Relaxed point defects in ZrPt (Cmcm)

Each is one defect in a periodic cell, named by the atoms that it adds and removes. Nearby atoms may have rearranged, and its site needn't be the most stable one. Unless it was free, the lattice is the bulk crystal's, which may come from another functional.

One interstitial H atom (HPt4Zr4), relaxed in r2SCAN with the lattice free:
9
Lattice="-1.7086 5.1897 -0.0011 -3.4557 -0.0117 -4.2315 -3.4893 -0.0249 4.2579" pbc="T T T"
H -5.242 2.611 -3.055
Zr -3.517 1.443 -2.929
Zr -5.286 3.714 -1.187
Pt -1.603 0.894 -1.009
Pt -5.477 0.881 -0.894
Zr -3.566 1.506 0.995
Pt -3.787 4.295 1.137
Pt -6.708 4.209 1.19
Zr -5.22 3.633 3.547
